Relaxed structures from a DFT study of the reaction AsH2C(CH3)3(g) → AsHC(CH3)3* + H* (dissociative adsorption) at the two atoms of one dimer (bare Si and bare Si) on otherwise Cl-covered Si(001)-2×1

They can include metastable forms, forms that only their symmetry keeps from distorting, and reference structures, such as a clean host or a free molecule. Many lattices were held, and may come from another functional. Learned potentials proposed many of the starting structures, and made any amorphous part.

A slab (1 As, 4 C, 14 Cl, 43 H and 112 Si atoms), relaxed in r2SCAN+rVV10 with the first 64 atoms held:
174
Lattice="15.3748 0 0 0 15.3748 0 0 0 27.5" pbc="T T F"
H 1.922 0.789 6
H 5.766 0.789 6
H 9.609 0.789 6
H 13.453 0.789 6
H 1.922 3.055 6
H 5.766 3.055 6
H 9.609 3.055 6
H 13.453 3.055 6
H 1.922 4.633 6
H 5.766 4.633 6
H 9.609 4.633 6
H 13.453 4.633 6
H 1.922 6.899 6
H 5.766 6.899 6
H 9.609 6.899 6
H 13.453 6.899 6
H 1.922 8.476 6
H 5.766 8.476 6
H 9.609 8.476 6
H 13.453 8.476 6
H 1.922 10.742 6
H 5.766 10.742 6
H 9.609 10.742 6
H 13.453 10.742 6
H 1.922 12.32 6
H 5.766 12.32 6
H 9.609 12.32 6
H 13.453 12.32 6
H 1.922 14.586 6
H 5.766 14.586 6
H 9.609 14.586 6
H 13.453 14.586 6
Si 1.922 1.922 6.968
Si 5.766 1.922 6.968
Si 9.609 1.922 6.968
Si 13.453 1.922 6.968
Si 1.922 5.766 6.968
Si 5.766 5.766 6.968
Si 9.609 5.766 6.968
Si 13.453 5.766 6.968
Si 1.922 9.609 6.968
Si 5.766 9.609 6.968
Si 9.609 9.609 6.968
Si 13.453 9.609 6.968
Si 1.922 13.453 6.968
Si 5.766 13.453 6.968
Si 9.609 13.453 6.968
Si 13.453 13.453 6.968
Si 0 1.922 8.327
Si 3.844 1.922 8.327
Si 7.687 1.922 8.327
Si 11.531 1.922 8.327
Si 0 5.766 8.327
Si 3.844 5.766 8.327
Si 7.687 5.766 8.327
Si 11.531 5.766 8.327
Si 0 9.609 8.327
Si 3.844 9.609 8.327
Si 7.687 9.609 8.327
Si 11.531 9.609 8.327
Si 0 13.453 8.327
Si 3.844 13.453 8.327
Si 7.687 13.453 8.327
Si 11.531 13.453 8.327
Si 3.876 0 9.683
Si 7.661 0 9.684
Si 11.565 0 9.68
Si 15.346 0 9.682
Si 3.88 3.846 9.687
Si 7.655 3.842 9.681
Si 11.555 3.842 9.681
Si 15.34 3.843 9.682
Si 3.878 7.687 9.686
Si 7.663 7.687 9.685
Si 11.557 7.687 9.684
Si 15.341 7.688 9.68
Si 3.879 11.529 9.687
Si 7.655 11.532 9.681
Si 11.555 11.532 9.681
Si 15.34 11.532 9.682
Si 1.924 0.001 10.961
Si 1.922 3.843 10.955
Si 9.602 3.845 10.961
Si 1.921 7.689 10.955
Si 9.607 7.686 10.972
Si 1.922 11.535 10.955
Si 9.602 11.526 10.961
Si 9.616 15.372 10.961
Si 5.769 0 11.116
Si 13.456 -0.001 11.114
Si 13.446 3.844 11.111
Si 5.773 3.853 11.128
Si 5.773 7.687 11.121
Si 13.453 7.688 11.111
Si 5.773 11.521 11.128
Si 13.445 11.53 11.111
Si 1.924 1.925 12.281
Si 9.622 1.921 12.278
Si 1.918 5.765 12.274
Si 9.627 5.76 12.29
Si 1.918 9.614 12.273
Si 9.627 9.61 12.291
Si 9.621 13.449 12.279
Si 1.924 13.453 12.282
Si 5.77 1.924 12.514
Si 13.454 1.921 12.506
Si 5.784 5.779 12.537
Si 13.421 5.763 12.502
Si 5.784 9.595 12.537
Si 13.42 9.612 12.503
Si 5.77 13.451 12.513
Si 13.453 13.452 12.508
Si 0.069 5.755 13.729
Si 0.069 9.622 13.73
Si 0.093 1.923 13.759
Si 3.754 1.924 13.762
Si 7.791 1.915 13.755
Si 11.449 1.926 13.765
Si 3.747 5.77 13.761
Si 7.809 5.778 13.799
Si 11.427 5.856 13.778
Si 11.427 9.516 13.78
Si 3.746 9.608 13.759
Si 7.808 9.591 13.801
Si 11.447 13.443 13.768
Si 0.092 13.453 13.76
Si 3.754 13.454 13.762
Si 7.79 13.454 13.756
Si 8.449 3.832 14.945
Si 10.863 3.882 14.939
Si 0.648 7.689 14.923
Si 3.055 7.69 14.938
Si 8.674 7.684 14.912
Si 8.445 11.536 14.948
Si 10.86 11.487 14.944
Si 0.712 0.001 14.971
Si 3.13 0.002 14.97
Si 3.124 3.848 14.966
Si 0.706 3.851 14.964
Si 0.707 11.526 14.966
Si 3.126 11.53 14.966
Si 8.411 15.372 14.97
Si 10.829 15.372 14.97
Si 11.073 7.685 15.251
Cl 0.014 0.002 16.91
Cl 3.836 0.005 16.907
Cl 7.763 3.815 16.904
Cl 0.01 3.855 16.904
Cl 3.84 3.858 16.905
Cl 11.513 3.892 16.905
Cl 3.606 7.697 16.933
Cl 15.292 7.689 16.851
Cl 0.009 11.52 16.904
Cl 3.848 11.524 16.903
Cl 7.751 11.543 16.905
Cl 11.503 11.472 16.912
Cl 7.702 15.371 16.907
Cl 11.526 15.369 16.91
As 8.435 7.665 17.37
H 9.331 6.516 17.741
H 5.768 6.296 17.756
H 9.327 8.812 17.758
H 5.791 9.065 17.793
C 6.24 6.396 18.735
C 6.268 8.937 18.765
H 6.835 5.5 18.923
C 7.082 7.656 18.863
H 6.886 9.816 18.963
H 5.439 6.431 19.482
H 5.474 8.907 19.52
C 7.905 7.632 20.146
H 8.526 6.735 20.225
H 8.543 8.514 20.245
H 7.211 7.629 20.995

A slab (1 As, 4 C, 14 Cl, 43 H and 112 Si atoms), relaxed in r2SCAN+rVV10 with the first 64 atoms held:
174
Lattice="15.3748 0 0 0 15.3748 0 0 0 27.5" pbc="T T F"
H 1.922 0.789 6
H 5.766 0.789 6
H 9.609 0.789 6
H 13.453 0.789 6
H 1.922 3.055 6
H 5.766 3.055 6
H 9.609 3.055 6
H 13.453 3.055 6
H 1.922 4.633 6
H 5.766 4.633 6
H 9.609 4.633 6
H 13.453 4.633 6
H 1.922 6.899 6
H 5.766 6.899 6
H 9.609 6.899 6
H 13.453 6.899 6
H 1.922 8.476 6
H 5.766 8.476 6
H 9.609 8.476 6
H 13.453 8.476 6
H 1.922 10.742 6
H 5.766 10.742 6
H 9.609 10.742 6
H 13.453 10.742 6
H 1.922 12.32 6
H 5.766 12.32 6
H 9.609 12.32 6
H 13.453 12.32 6
H 1.922 14.586 6
H 5.766 14.586 6
H 9.609 14.586 6
H 13.453 14.586 6
Si 1.922 1.922 6.968
Si 5.766 1.922 6.968
Si 9.609 1.922 6.968
Si 13.453 1.922 6.968
Si 1.922 5.766 6.968
Si 5.766 5.766 6.968
Si 9.609 5.766 6.968
Si 13.453 5.766 6.968
Si 1.922 9.609 6.968
Si 5.766 9.609 6.968
Si 9.609 9.609 6.968
Si 13.453 9.609 6.968
Si 1.922 13.453 6.968
Si 5.766 13.453 6.968
Si 9.609 13.453 6.968
Si 13.453 13.453 6.968
Si 0 1.922 8.327
Si 3.844 1.922 8.327
Si 7.687 1.922 8.327
Si 11.531 1.922 8.327
Si 0 5.766 8.327
Si 3.844 5.766 8.327
Si 7.687 5.766 8.327
Si 11.531 5.766 8.327
Si 0 9.609 8.327
Si 3.844 9.609 8.327
Si 7.687 9.609 8.327
Si 11.531 9.609 8.327
Si 0 13.453 8.327
Si 3.844 13.453 8.327
Si 7.687 13.453 8.327
Si 11.531 13.453 8.327
Si 3.875 0 9.68
Si 7.659 0 9.682
Si 11.568 0 9.676
Si 15.348 0 9.682
Si 3.881 3.847 9.688
Si 7.651 3.844 9.685
Si 11.548 3.844 9.681
Si 15.345 3.842 9.678
Si 3.88 7.687 9.689
Si 7.653 7.687 9.687
Si 11.547 7.686 9.687
Si 15.344 7.688 9.679
Si 3.883 11.528 9.687
Si 7.653 11.531 9.685
Si 11.555 11.532 9.677
Si 15.347 11.533 9.679
Si 1.925 0.001 10.962
Si 9.619 0.001 10.95
Si 1.924 3.842 10.956
Si 9.596 3.854 10.968
Si 1.922 7.688 10.958
Si 9.596 7.687 10.978
Si 1.926 11.533 10.956
Si 9.605 11.528 10.959
Si 5.765 0 11.113
Si 13.457 0 11.112
Si 13.447 3.833 11.097
Si 5.769 3.859 11.137
Si 5.77 7.686 11.137
Si 13.449 7.688 11.103
Si 5.771 11.515 11.136
Si 13.449 11.542 11.098
Si 1.926 1.923 12.283
Si 9.62 1.92 12.269
Si 1.92 5.763 12.275
Si 9.576 5.766 12.308
Si 1.923 9.612 12.276
Si 9.593 9.616 12.292
Si 1.926 13.453 12.281
Si 9.622 13.456 12.268
Si 5.765 1.922 12.511
Si 13.455 1.92 12.505
Si 13.439 5.752 12.476
Si 13.439 9.624 12.479
Si 5.766 13.452 12.51
Si 13.454 13.454 12.507
Si 5.782 5.78 12.56
Si 5.785 9.593 12.557
Si 7.789 1.914 13.739
Si 0.068 5.745 13.725
Si 11.438 5.768 13.729
Si 0.07 9.63 13.724
Si 11.439 9.609 13.737
Si 7.792 13.458 13.737
Si 0.092 1.922 13.757
Si 3.752 1.923 13.768
Si 11.445 1.919 13.759
Si 3.736 5.775 13.774
Si 3.741 9.599 13.776
Si 7.807 9.577 13.832
Si 0.093 13.453 13.755
Si 3.753 13.453 13.766
Si 11.444 13.453 13.762
Si 7.788 5.8 13.863
Si 10.836 3.854 14.95
Si 0.617 7.688 14.91
Si 0.706 0 14.968
Si 3.125 0 14.978
Si 10.818 0 14.97
Si 0.705 3.846 14.969
Si 3.124 3.848 14.974
Si 8.422 3.816 14.962
Si 3.022 7.687 14.961
Si 10.879 7.685 14.951
Si 0.706 11.53 14.967
Si 3.124 11.529 14.971
Si 10.832 11.523 14.962
Si 8.416 11.551 14.957
Si 8.4 15.373 14.96
Si 8.47 7.705 15.142
H 11.498 7.679 16.306
Cl 15.209 7.689 16.818
Cl 3.811 0 16.918
Cl 11.507 0.008 16.91
Cl 15.364 0 16.896
Cl 7.791 3.645 16.917
Cl 0.002 3.853 16.903
Cl 3.842 3.858 16.907
Cl 11.531 3.913 16.892
Cl 0.004 11.527 16.901
Cl 3.836 11.531 16.907
Cl 11.538 11.492 16.897
Cl 7.718 11.673 16.894
Cl 7.679 15.36 16.887
Cl 3.483 7.688 16.967
H 6.039 6.473 17.215
As 8.71 8.095 17.497
H 5.845 9.19 17.469
H 9.282 6.69 17.667
C 6.346 6.505 18.264
H 6.981 5.64 18.457
C 6.176 9.019 18.496
C 7.066 7.792 18.623
H 6.689 9.919 18.841
H 5.439 6.402 18.875
H 5.278 8.887 19.112
C 7.619 7.7 20.047
H 8.282 6.839 20.173
H 8.164 8.603 20.334
H 6.782 7.581 20.745

A slab (1 As, 4 C, 14 Cl, 43 H and 112 Si atoms), relaxed in r2SCAN+rVV10 with the first 64 atoms held:
174
Lattice="15.3748 0 0 0 15.3748 0 0 0 27.5" pbc="T T F"
H 1.922 0.789 6
H 5.766 0.789 6
H 9.609 0.789 6
H 13.453 0.789 6
H 1.922 3.055 6
H 5.766 3.055 6
H 9.609 3.055 6
H 13.453 3.055 6
H 1.922 4.633 6
H 5.766 4.633 6
H 9.609 4.633 6
H 13.453 4.633 6
H 1.922 6.899 6
H 5.766 6.899 6
H 9.609 6.899 6
H 13.453 6.899 6
H 1.922 8.476 6
H 5.766 8.476 6
H 9.609 8.476 6
H 13.453 8.476 6
H 1.922 10.742 6
H 5.766 10.742 6
H 9.609 10.742 6
H 13.453 10.742 6
H 1.922 12.32 6
H 5.766 12.32 6
H 9.609 12.32 6
H 13.453 12.32 6
H 1.922 14.586 6
H 5.766 14.586 6
H 9.609 14.586 6
H 13.453 14.586 6
Si 1.922 1.922 6.968
Si 5.766 1.922 6.968
Si 9.609 1.922 6.968
Si 13.453 1.922 6.968
Si 1.922 5.766 6.968
Si 5.766 5.766 6.968
Si 9.609 5.766 6.968
Si 13.453 5.766 6.968
Si 1.922 9.609 6.968
Si 5.766 9.609 6.968
Si 9.609 9.609 6.968
Si 13.453 9.609 6.968
Si 1.922 13.453 6.968
Si 5.766 13.453 6.968
Si 9.609 13.453 6.968
Si 13.453 13.453 6.968
Si 0 1.922 8.327
Si 3.844 1.922 8.327
Si 7.687 1.922 8.327
Si 11.531 1.922 8.327
Si 0 5.766 8.327
Si 3.844 5.766 8.327
Si 7.687 5.766 8.327
Si 11.531 5.766 8.327
Si 0 9.609 8.327
Si 3.844 9.609 8.327
Si 7.687 9.609 8.327
Si 11.531 9.609 8.327
Si 0 13.453 8.327
Si 3.844 13.453 8.327
Si 7.687 13.453 8.327
Si 11.531 13.453 8.327
Si 3.874 0 9.681
Si 7.658 0 9.683
Si 11.564 0 9.679
Si 15.344 0 9.682
Si 3.876 3.845 9.685
Si 7.657 3.842 9.681
Si 11.56 3.843 9.681
Si 15.338 3.845 9.686
Si 3.876 7.687 9.684
Si 7.664 7.687 9.684
Si 11.562 7.687 9.684
Si 15.34 7.687 9.683
Si 3.876 11.53 9.685
Si 7.657 11.532 9.681
Si 11.561 11.532 9.681
Si 15.338 11.53 9.686
Si 9.614 0.001 10.957
Si 1.92 3.843 10.959
Si 9.607 3.845 10.957
Si 1.921 7.686 10.958
Si 9.611 7.687 10.967
Si 1.921 11.53 10.959
Si 9.608 11.53 10.956
Si 1.922 15.373 10.961
Si 5.765 0.001 11.114
Si 13.453 0 11.115
Si 5.769 3.849 11.12
Si 13.444 3.853 11.123
Si 5.77 7.687 11.114
Si 13.453 7.687 11.12
Si 5.769 11.526 11.12
Si 13.445 11.522 11.123
Si 1.922 1.921 12.281
Si 9.619 1.922 12.274
Si 1.918 5.765 12.28
Si 9.64 5.76 12.282
Si 1.919 9.608 12.28
Si 9.641 9.615 12.28
Si 1.922 13.45 12.282
Si 9.619 13.453 12.272
Si 5.765 1.923 12.51
Si 13.449 1.923 12.509
Si 5.78 5.775 12.522
Si 13.417 5.772 12.526
Si 5.78 9.6 12.521
Si 13.418 9.603 12.525
Si 5.765 13.452 12.51
Si 13.449 13.452 12.509
Si 7.786 1.919 13.747
Si 0.078 5.764 13.749
Si 0.078 9.61 13.749
Si 7.786 13.457 13.746
Si 0.09 1.923 13.758
Si 3.751 1.921 13.764
Si 11.441 1.931 13.766
Si 3.753 5.766 13.758
Si 7.81 5.779 13.762
Si 11.415 5.871 13.804
Si 11.416 9.507 13.802
Si 3.753 9.608 13.759
Si 7.811 9.596 13.758
Si 11.44 13.446 13.765
Si 0.09 13.451 13.758
Si 3.751 13.452 13.764
Si 8.428 3.841 14.938
Si 10.848 3.884 14.945
Si 8.634 7.689 14.899
Si 8.427 11.534 14.935
Si 10.847 11.493 14.943
Si 0.707 -0.001 14.968
Si 8.403 0 14.963
Si 10.821 0.001 14.969
Si 0.706 3.848 14.965
Si 3.125 3.845 14.967
Si 0.689 7.687 14.958
Si 3.104 7.687 14.956
Si 0.705 11.526 14.967
Si 3.125 11.527 14.969
Si 3.125 15.373 14.973
Si 11.024 7.69 15.298
Cl 11.509 0.002 16.912
Cl 15.372 -0.001 16.901
Cl 0.006 3.848 16.904
Cl 7.691 3.806 16.884
Cl 3.837 3.854 16.906
Cl 11.512 3.86 16.906
Cl 3.775 7.686 16.923
Cl 15.357 7.687 16.896
Cl 0.002 11.528 16.904
Cl 3.835 11.513 16.91
Cl 11.512 11.519 16.905
Cl 7.682 11.562 16.877
Cl 3.823 15.364 16.912
Cl 7.684 15.372 16.896
As 7.56 7.69 17.072
H 6.618 6.53 17.218
H 6.614 8.846 17.22
H 10.203 6.447 17.95
H 10.153 9.002 17.961
H 8.907 5.523 18.738
C 9.489 6.446 18.778
C 8.611 7.69 18.769
C 9.453 8.958 18.799
H 8.843 9.863 18.795
H 10.066 6.442 19.71
H 10.045 8.952 19.722
H 6.963 6.764 19.863
C 7.583 7.665 19.895
H 6.932 8.543 19.879
H 8.12 7.665 20.85

A slab (1 As, 4 C, 14 Cl, 43 H and 112 Si atoms), relaxed in r2SCAN+rVV10 with the first 64 atoms held:
174
Lattice="15.3748 0 0 0 15.3748 0 0 0 27.5" pbc="T T F"
H 1.922 0.789 6
H 5.766 0.789 6
H 9.609 0.789 6
H 13.453 0.789 6
H 1.922 3.055 6
H 5.766 3.055 6
H 9.609 3.055 6
H 13.453 3.055 6
H 1.922 4.633 6
H 5.766 4.633 6
H 9.609 4.633 6
H 13.453 4.633 6
H 1.922 6.899 6
H 5.766 6.899 6
H 9.609 6.899 6
H 13.453 6.899 6
H 1.922 8.476 6
H 5.766 8.476 6
H 9.609 8.476 6
H 13.453 8.476 6
H 1.922 10.742 6
H 5.766 10.742 6
H 9.609 10.742 6
H 13.453 10.742 6
H 1.922 12.32 6
H 5.766 12.32 6
H 9.609 12.32 6
H 13.453 12.32 6
H 1.922 14.586 6
H 5.766 14.586 6
H 9.609 14.586 6
H 13.453 14.586 6
Si 1.922 1.922 6.968
Si 5.766 1.922 6.968
Si 9.609 1.922 6.968
Si 13.453 1.922 6.968
Si 1.922 5.766 6.968
Si 5.766 5.766 6.968
Si 9.609 5.766 6.968
Si 13.453 5.766 6.968
Si 1.922 9.609 6.968
Si 5.766 9.609 6.968
Si 9.609 9.609 6.968
Si 13.453 9.609 6.968
Si 1.922 13.453 6.968
Si 5.766 13.453 6.968
Si 9.609 13.453 6.968
Si 13.453 13.453 6.968
Si 0 1.922 8.327
Si 3.844 1.922 8.327
Si 7.687 1.922 8.327
Si 11.531 1.922 8.327
Si 0 5.766 8.327
Si 3.844 5.766 8.327
Si 7.687 5.766 8.327
Si 11.531 5.766 8.327
Si 0 9.609 8.327
Si 3.844 9.609 8.327
Si 7.687 9.609 8.327
Si 11.531 9.609 8.327
Si 0 13.453 8.327
Si 3.844 13.453 8.327
Si 7.687 13.453 8.327
Si 11.531 13.453 8.327
Si 3.874 0 9.682
Si 7.66 0 9.684
Si 11.563 0 9.681
Si 15.343 0 9.683
Si 3.876 3.845 9.684
Si 7.656 3.843 9.683
Si 11.559 3.841 9.68
Si 15.337 3.845 9.687
Si 3.875 7.687 9.683
Si 7.662 7.688 9.683
Si 11.563 7.687 9.681
Si 15.34 7.687 9.683
Si 3.876 11.53 9.684
Si 7.656 11.532 9.683
Si 11.56 11.533 9.679
Si 15.338 11.529 9.687
Si 1.922 -0.001 10.961
Si 9.614 0 10.963
Si 1.921 3.843 10.959
Si 9.608 3.842 10.958
Si 1.921 7.686 10.957
Si 9.612 7.687 10.962
Si 1.922 11.529 10.958
Si 9.609 11.532 10.957
Si 5.766 0 11.115
Si 13.452 0 11.116
Si 5.767 3.849 11.121
Si 13.441 3.851 11.122
Si 5.768 7.687 11.113
Si 13.452 7.687 11.118
Si 5.767 11.525 11.122
Si 13.442 11.524 11.122
Si 1.922 1.921 12.282
Si 9.619 1.923 12.28
Si 1.918 5.765 12.28
Si 9.641 5.761 12.275
Si 1.919 9.607 12.28
Si 9.643 9.614 12.275
Si 1.921 13.45 12.281
Si 9.619 13.451 12.28
Si 5.766 1.923 12.512
Si 13.447 1.923 12.51
Si 5.776 5.777 12.522
Si 13.411 5.771 12.522
Si 5.775 9.597 12.523
Si 13.411 9.604 12.52
Si 5.765 13.451 12.512
Si 13.448 13.452 12.51
Si 0.07 5.758 13.739
Si 7.811 5.784 13.75
Si 0.071 9.615 13.738
Si 7.812 9.591 13.749
Si 0.089 1.923 13.758
Si 3.751 1.92 13.764
Si 7.784 1.921 13.754
Si 11.442 1.931 13.773
Si 3.749 5.77 13.766
Si 11.413 5.877 13.803
Si 11.413 9.498 13.803
Si 3.749 9.604 13.768
Si 11.442 13.444 13.773
Si 0.089 13.451 13.757
Si 3.75 13.452 13.763
Si 7.784 13.454 13.754
Si 8.435 3.85 14.93
Si 10.85 3.89 14.943
Si 0.661 7.687 14.94
Si 8.633 7.688 14.896
Si 8.436 11.524 14.93
Si 10.851 11.485 14.943
Si 0.705 -0.001 14.966
Si 8.402 0 14.967
Si 10.82 0 14.976
Si 0.706 3.849 14.965
Si 3.125 3.845 14.967
Si 3.072 7.686 14.964
Si 0.703 11.525 14.965
Si 3.123 11.527 14.969
Si 3.123 15.372 14.973
Si 11.022 7.688 15.312
Cl 7.678 -0.001 16.899
Cl 11.501 -0.001 16.922
Cl 0.011 3.851 16.904
Cl 3.846 3.857 16.905
Cl 7.731 3.852 16.89
Cl 11.487 3.891 16.914
H 6.387 6.532 16.928
Cl 15.297 7.688 16.864
H 6.381 8.833 16.924
Cl 3.843 11.511 16.907
Cl 7.734 11.517 16.89
Cl 11.487 11.485 16.914
Cl 15.37 11.525 16.9
Cl 3.817 15.362 16.914
Cl 15.371 15.372 16.9
Cl 3.639 7.681 16.966
As 7.347 7.685 16.963
H 9.981 6.821 18.308
H 9.965 8.59 18.304
C 9.575 7.703 18.81
C 8.053 7.689 18.856
H 7.903 5.522 19.052
H 7.875 9.854 19.062
H 6.428 6.391 19.526
C 7.521 6.428 19.525
C 7.507 8.941 19.532
H 6.414 8.963 19.536
H 9.949 7.709 19.839
H 7.856 6.429 20.568
H 7.846 8.94 20.574

A slab (1 As, 4 C, 14 Cl, 43 H and 112 Si atoms), relaxed in r2SCAN+rVV10 with the first 64 atoms held:
174
Lattice="15.3748 0 0 0 15.3748 0 0 0 27.5" pbc="T T F"
H 1.922 0.789 6
H 5.766 0.789 6
H 9.609 0.789 6
H 13.453 0.789 6
H 1.922 3.055 6
H 5.766 3.055 6
H 9.609 3.055 6
H 13.453 3.055 6
H 1.922 4.633 6
H 5.766 4.633 6
H 9.609 4.633 6
H 13.453 4.633 6
H 1.922 6.899 6
H 5.766 6.899 6
H 9.609 6.899 6
H 13.453 6.899 6
H 1.922 8.476 6
H 5.766 8.476 6
H 9.609 8.476 6
H 13.453 8.476 6
H 1.922 10.742 6
H 5.766 10.742 6
H 9.609 10.742 6
H 13.453 10.742 6
H 1.922 12.32 6
H 5.766 12.32 6
H 9.609 12.32 6
H 13.453 12.32 6
H 1.922 14.586 6
H 5.766 14.586 6
H 9.609 14.586 6
H 13.453 14.586 6
Si 1.922 1.922 6.968
Si 5.766 1.922 6.968
Si 9.609 1.922 6.968
Si 13.453 1.922 6.968
Si 1.922 5.766 6.968
Si 5.766 5.766 6.968
Si 9.609 5.766 6.968
Si 13.453 5.766 6.968
Si 1.922 9.609 6.968
Si 5.766 9.609 6.968
Si 9.609 9.609 6.968
Si 13.453 9.609 6.968
Si 1.922 13.453 6.968
Si 5.766 13.453 6.968
Si 9.609 13.453 6.968
Si 13.453 13.453 6.968
Si 0 1.922 8.327
Si 3.844 1.922 8.327
Si 7.687 1.922 8.327
Si 11.531 1.922 8.327
Si 0 5.766 8.327
Si 3.844 5.766 8.327
Si 7.687 5.766 8.327
Si 11.531 5.766 8.327
Si 0 9.609 8.327
Si 3.844 9.609 8.327
Si 7.687 9.609 8.327
Si 11.531 9.609 8.327
Si 0 13.453 8.327
Si 3.844 13.453 8.327
Si 7.687 13.453 8.327
Si 11.531 13.453 8.327
Si 3.877 0 9.683
Si 7.661 0 9.685
Si 11.564 0 9.68
Si 15.346 0 9.682
Si 3.88 3.846 9.686
Si 7.655 3.842 9.682
Si 11.555 3.843 9.681
Si 15.34 3.843 9.682
Si 3.876 7.687 9.686
Si 7.661 7.687 9.684
Si 11.557 7.687 9.685
Si 15.34 7.687 9.68
Si 3.879 11.529 9.686
Si 7.655 11.533 9.682
Si 11.555 11.532 9.681
Si 15.339 11.532 9.682
Si 1.924 -0.001 10.961
Si 9.616 0 10.962
Si 1.922 3.842 10.955
Si 9.603 3.846 10.961
Si 1.92 7.687 10.956
Si 9.606 7.687 10.972
Si 1.921 11.533 10.955
Si 9.603 11.529 10.961
Si 5.768 0 11.118
Si 13.455 0 11.114
Si 13.445 3.845 11.112
Si 5.773 3.853 11.127
Si 5.771 7.687 11.121
Si 13.452 7.688 11.112
Si 5.773 11.522 11.127
Si 13.445 11.53 11.112
Si 1.925 1.923 12.28
Si 9.622 1.923 12.28
Si 1.917 5.763 12.274
Si 9.625 5.762 12.289
Si 1.917 9.612 12.274
Si 9.626 9.612 12.289
Si 1.924 13.451 12.281
Si 9.621 13.451 12.28
Si 5.769 1.924 12.515
Si 13.452 1.923 12.507
Si 5.783 5.779 12.536
Si 13.421 5.764 12.505
Si 5.783 9.596 12.535
Si 13.421 9.612 12.505
Si 5.768 13.451 12.514
Si 13.451 13.453 12.508
Si 0.069 5.757 13.734
Si 0.07 9.62 13.734
Si 0.092 1.923 13.754
Si 3.752 1.923 13.765
Si 7.789 1.919 13.755
Si 11.447 1.929 13.771
Si 3.746 5.768 13.759
Si 7.808 5.781 13.798
Si 11.426 5.858 13.779
Si 11.425 9.518 13.779
Si 3.746 9.609 13.758
Si 7.808 9.593 13.798
Si 11.446 13.447 13.77
Si 0.091 13.452 13.756
Si 3.752 13.453 13.765
Si 7.789 13.455 13.755
Si 8.446 3.836 14.947
Si 10.861 3.886 14.943
Si 0.659 7.688 14.93
Si 3.065 7.689 14.937
Si 8.671 7.687 14.911
Si 8.444 11.537 14.948
Si 10.859 11.489 14.943
Si 0.706 0.001 14.965
Si 3.124 0.001 14.973
Si 8.406 0 14.968
Si 10.824 0.001 14.976
Si 0.703 3.849 14.963
Si 3.122 3.849 14.968
Si 0.705 11.527 14.966
Si 3.124 11.528 14.968
Si 11.073 7.688 15.248
Cl 3.819 -0.002 16.914
Cl 11.504 0.002 16.922
Cl 15.367 0.002 16.897
Cl 0 3.847 16.899
Cl 7.752 3.824 16.904
Cl 3.838 3.862 16.907
Cl 11.51 3.903 16.91
Cl 3.635 7.693 16.927
Cl 15.324 7.687 16.865
Cl 0.003 11.526 16.903
Cl 3.841 11.513 16.907
Cl 7.751 11.541 16.905
Cl 11.506 11.477 16.91
Cl 7.682 15.372 16.9
As 8.436 7.681 17.369
H 9.335 6.531 17.733
H 9.336 8.826 17.745
H 5.772 6.313 17.812
H 5.784 9.077 17.853
C 6.266 6.412 18.78
C 6.291 8.953 18.811
C 7.11 7.674 18.887
H 6.867 5.517 18.953
H 6.911 9.834 18.988
H 5.484 6.447 19.547
H 5.52 8.922 19.59
C 7.968 7.65 20.147
H 8.592 6.754 20.207
H 8.607 8.533 20.23
H 7.297 7.644 21.015
